Relaxed structures: P63/mmc GaSe(0001) on P-4m2 InGaSb2(112) [zincblende (110)]

10 cells of GaSe(0001) on 2 of InGaSb2(112), with [1-100] along [1-10]; the film is strained by −3.4% and −4.6% in the plane and +2.2% along its normal. The learned potential PET-MAD placed the film on the substrate, for up to three pairs of terminations. DFT then relaxed up to 6 Å on each side of the interface, with the rest of the substrate held and the rest of the film rigid, and the same atoms of each slab alone.

The interface (80 Ga, 20 In, 40 Sb and 60 Se atoms), relaxed in r2SCAN+rVV10:
200
Lattice="6.2857 0 0 0 17.9242 0 0 0 60.48" pbc="T T F"
Sb 1.496 8.559 7.549
Sb 1.496 17.521 7.549
Sb 1.278 4.318 7.699
Sb 1.278 13.28 7.699
In 2.678 1.993 8.391
In 2.678 10.956 8.391
Ga 2.702 6.405 8.455
Ga 2.702 15.367 8.455
In 0.081 8.692 10.024
In 0.081 17.654 10.024
Ga 0.04 4.2 10.072
Sb 4.767 6.367 10.078
Ga 0.04 13.162 10.072
Sb 4.767 15.329 10.078
Sb 4.758 2.045 10.234
Sb 4.758 11.007 10.234
Sb 1.571 4.149 12.286
Sb 1.571 13.111 12.286
Ga 3.143 1.987 12.364
In 3.143 6.468 12.364
Sb 1.571 8.787 12.441
Ga 3.143 10.949 12.364
In 3.143 15.43 12.364
Sb 1.571 17.749 12.441
Sb 4.714 1.944 14.526
Sb 4.714 10.906 14.526
In 0 4.263 14.604
Ga 0 8.745 14.604
In 0 13.226 14.604
Ga 0 17.707 14.604
Sb 4.714 6.583 14.681
Sb 4.714 15.545 14.681
In 3.143 2.059 16.844
Ga 3.143 6.54 16.844
Sb 1.571 8.702 16.767
In 3.143 11.021 16.844
Ga 3.143 15.502 16.844
Sb 1.571 17.664 16.767
Sb 1.571 4.378 16.921
Sb 1.571 13.341 16.921
Sb 4.714 6.498 19.007
Sb 4.714 15.46 19.007
Ga 0 4.336 19.084
In 0 8.817 19.084
Ga 0 13.298 19.084
In 0 17.779 19.084
Sb 4.714 2.174 19.162
Sb 4.714 11.136 19.162
Sb 1.571 4.294 21.247
Sb 1.571 13.256 21.247
Ga 3.143 2.132 21.324
In 3.143 6.613 21.324
Ga 3.143 11.094 21.324
In 3.143 15.575 21.324
Sb 1.571 8.932 21.402
Sb 1.571 17.894 21.402
Sb 4.673 2.055 23.52
In 6.269 4.359 23.544
Ga 6.282 8.879 23.542
Sb 4.678 11.017 23.515
In 6.267 13.325 23.542
Ga 6.283 17.843 23.548
Sb 4.727 6.704 23.641
Sb 4.724 15.67 23.64
Sb 1.598 8.798 25.694
Sb 1.581 17.76 25.714
Sb 1.627 4.487 25.827
Ga 3.189 6.658 25.831
Sb 1.633 13.447 25.819
Ga 3.184 15.626 25.83
In 3.192 2.14 25.934
In 3.201 11.109 25.928
Ga 5.859 4.458 27.459
Ga 5.87 13.398 27.453
In 5.836 8.841 27.576
In 5.823 17.808 27.616
Sb 4.393 6.526 28.215
Sb 4.403 15.461 28.2
Sb 4.636 2.31 28.367
Sb 4.647 11.248 28.36
Se 2.999 8.62 31.642
Se 2.978 1.441 31.675
Se 6.143 3.248 31.686
Se 2.993 5.023 31.656
Se 6.157 6.824 31.672
Se 6.151 10.403 31.688
Se 2.981 12.21 31.668
Se 6.131 13.989 31.66
Se 2.972 15.79 31.683
Se 6.126 17.581 31.658
Ga 0.9 1.441 32.902
Ga 4.043 3.238 32.893
Ga 0.923 5.035 32.91
Ga 4.052 6.824 32.872
Ga 0.929 8.612 32.904
Ga 4.045 10.41 32.883
Ga 0.908 12.21 32.905
Ga 4.043 13.996 32.892
Ga 0.89 15.785 32.897
Ga 4.039 17.578 32.897
Ga 0.904 1.444 35.323
Ga 4.049 3.238 35.32
Ga 0.909 5.034 35.328
Ga 4.049 6.825 35.309
Ga 0.911 8.616 35.325
Ga 4.048 10.409 35.314
Ga 0.905 12.203 35.325
Ga 4.051 13.993 35.318
Ga 0.902 15.786 35.321
Ga 4.052 17.578 35.321
Se 2.993 1.447 36.546
Se 6.136 3.239 36.546
Se 2.993 5.032 36.546
Se 6.136 6.824 36.546
Se 2.993 8.616 36.546
Se 6.136 10.409 36.546
Se 2.993 12.201 36.546
Se 6.136 13.994 36.546
Se 2.993 15.786 36.546
Se 6.136 17.578 36.546
Se 0.906 1.449 39.858
Se 4.048 3.241 39.858
Se 0.906 5.034 39.858
Se 4.048 6.826 39.858
Se 0.906 8.618 39.858
Se 4.048 10.411 39.858
Se 0.906 12.203 39.858
Se 4.048 13.996 39.858
Se 0.906 15.788 39.858
Se 4.048 17.58 39.858
Ga 2.992 1.448 41.085
Ga 6.135 3.241 41.085
Ga 2.992 5.033 41.085
Ga 6.135 6.826 41.085
Ga 2.992 8.618 41.085
Ga 6.135 10.41 41.085
Ga 2.992 12.203 41.085
Ga 6.135 13.995 41.085
Ga 2.992 15.788 41.085
Ga 6.135 17.58 41.085
Ga 2.998 1.448 43.512
Ga 6.141 3.24 43.512
Ga 2.998 5.032 43.512
Ga 6.141 6.825 43.512
Ga 2.998 8.617 43.512
Ga 6.141 10.41 43.512
Ga 2.998 12.202 43.512
Ga 6.141 13.995 43.512
Ga 2.998 15.787 43.512
Ga 6.141 17.579 43.512
Se 0.911 1.448 44.738
Se 4.054 3.241 44.738
Se 0.911 5.033 44.738
Se 4.054 6.825 44.738
Se 0.911 8.618 44.738
Se 4.054 10.41 44.738
Se 0.911 12.203 44.738
Se 4.054 13.995 44.738
Se 0.911 15.787 44.738
Se 4.054 17.58 44.738
Se 2.996 1.449 48.053
Se 6.139 3.242 48.053
Se 2.996 5.034 48.053
Se 6.139 6.827 48.053
Se 2.996 8.619 48.053
Se 6.139 10.412 48.053
Se 2.996 12.204 48.053
Se 6.139 13.996 48.053
Se 2.996 15.789 48.053
Se 6.139 17.581 48.053
Ga 0.908 1.449 49.278
Ga 4.051 3.241 49.278
Ga 0.908 5.034 49.278
Ga 4.051 6.826 49.278
Ga 0.908 8.619 49.278
Ga 4.051 10.411 49.278
Ga 0.908 12.204 49.278
Ga 4.051 13.996 49.278
Ga 0.908 15.788 49.278
Ga 4.051 17.581 49.278
Ga 0.909 1.447 51.71
Ga 4.052 3.24 51.71
Ga 0.909 5.032 51.71
Ga 4.052 6.824 51.71
Ga 0.909 8.617 51.71
Ga 4.052 10.409 51.71
Ga 0.909 12.202 51.71
Ga 4.052 13.994 51.71
Ga 0.909 15.787 51.71
Ga 4.052 17.579 51.71
Se 2.995 1.448 52.938
Se 6.138 3.24 52.938
Se 2.995 5.033 52.938
Se 6.138 6.825 52.938
Se 2.995 8.618 52.938
Se 6.138 10.41 52.938
Se 2.995 12.203 52.938
Se 6.138 13.995 52.938
Se 2.995 15.787 52.938
Se 6.138 17.58 52.938

The strained slab of P63/mmc GaSe(0001) alone (60 Ga and 60 Se atoms), relaxed in r2SCAN+rVV10:
120
Lattice="6.2857 0 0 0 17.9242 0 0 0 34.56" pbc="T T F"
Se 2.996 1.447 6.644
Se 6.14 3.237 6.644
Se 2.995 5.031 6.643
Se 6.139 6.823 6.642
Se 2.996 8.614 6.641
Se 6.143 10.41 6.644
Se 2.999 12.2 6.641
Se 6.144 13.994 6.643
Se 2.996 15.788 6.642
Se 6.138 17.579 6.642
Ga 0.908 1.446 7.869
Ga 4.052 3.239 7.871
Ga 0.908 5.029 7.869
Ga 4.051 6.822 7.871
Ga 0.91 8.614 7.873
Ga 4.052 10.406 7.868
Ga 0.913 12.199 7.871
Ga 4.055 13.992 7.871
Ga 0.909 15.786 7.87
Ga 4.051 17.58 7.872
Ga 0.916 1.447 10.301
Ga 4.06 3.238 10.3
Ga 0.916 5.03 10.3
Ga 4.062 6.823 10.301
Ga 0.917 8.615 10.302
Ga 4.06 10.407 10.299
Ga 0.92 12.2 10.3
Ga 4.06 13.993 10.3
Ga 0.917 15.786 10.3
Ga 4.06 17.578 10.301
Se 3.004 1.447 11.527
Se 6.146 3.239 11.527
Se 3.004 5.032 11.527
Se 6.146 6.824 11.527
Se 3.004 8.616 11.527
Se 6.146 10.409 11.527
Se 3.004 12.201 11.527
Se 6.146 13.994 11.527
Se 3.004 15.786 11.527
Se 6.146 17.578 11.527
Se 0.916 1.448 14.838
Se 4.059 3.241 14.838
Se 0.916 5.033 14.838
Se 4.059 6.826 14.838
Se 0.916 8.618 14.838
Se 4.059 10.411 14.838
Se 0.916 12.203 14.838
Se 4.059 13.995 14.838
Se 0.916 15.788 14.838
Se 4.059 17.58 14.838
Ga 3.003 1.448 16.065
Ga 6.146 3.241 16.065
Ga 3.003 5.033 16.065
Ga 6.146 6.825 16.065
Ga 3.003 8.618 16.065
Ga 6.146 10.41 16.065
Ga 3.003 12.203 16.065
Ga 6.146 13.995 16.065
Ga 3.003 15.788 16.065
Ga 6.146 17.58 16.065
Ga 3.008 1.448 18.492
Ga 6.151 3.24 18.492
Ga 3.008 5.032 18.492
Ga 6.151 6.825 18.492
Ga 3.008 8.617 18.492
Ga 6.151 10.41 18.492
Ga 3.008 12.202 18.492
Ga 6.151 13.995 18.492
Ga 3.008 15.787 18.492
Ga 6.151 17.579 18.492
Se 0.921 1.448 19.718
Se 4.064 3.24 19.718
Se 0.921 5.033 19.718
Se 4.064 6.825 19.718
Se 0.921 8.618 19.718
Se 4.064 10.41 19.718
Se 0.921 12.203 19.718
Se 4.064 13.995 19.718
Se 0.921 15.787 19.718
Se 4.064 17.58 19.718
Se 3.006 1.449 23.033
Se 6.149 3.242 23.033
Se 3.006 5.034 23.033
Se 6.149 6.827 23.033
Se 3.006 8.619 23.033
Se 6.149 10.411 23.033
Se 3.006 12.204 23.033
Se 6.149 13.996 23.033
Se 3.006 15.789 23.033
Se 6.149 17.581 23.033
Ga 0.918 1.449 24.258
Ga 4.061 3.241 24.258
Ga 0.918 5.034 24.258
Ga 4.061 6.826 24.258
Ga 0.918 8.619 24.258
Ga 4.061 10.411 24.258
Ga 0.918 12.203 24.258
Ga 4.061 13.996 24.258
Ga 0.918 15.788 24.258
Ga 4.061 17.581 24.258
Ga 0.92 1.447 26.69
Ga 4.063 3.24 26.69
Ga 0.92 5.032 26.69
Ga 4.063 6.824 26.69
Ga 0.92 8.617 26.69
Ga 4.063 10.409 26.69
Ga 0.92 12.202 26.69
Ga 4.063 13.994 26.69
Ga 0.92 15.787 26.69
Ga 4.063 17.579 26.69
Se 3.006 1.448 27.919
Se 6.149 3.24 27.919
Se 3.006 5.033 27.919
Se 6.149 6.825 27.919
Se 3.006 8.618 27.919
Se 6.149 10.41 27.919
Se 3.006 12.203 27.919
Se 6.149 13.995 27.919
Se 3.006 15.787 27.919
Se 6.149 17.58 27.919
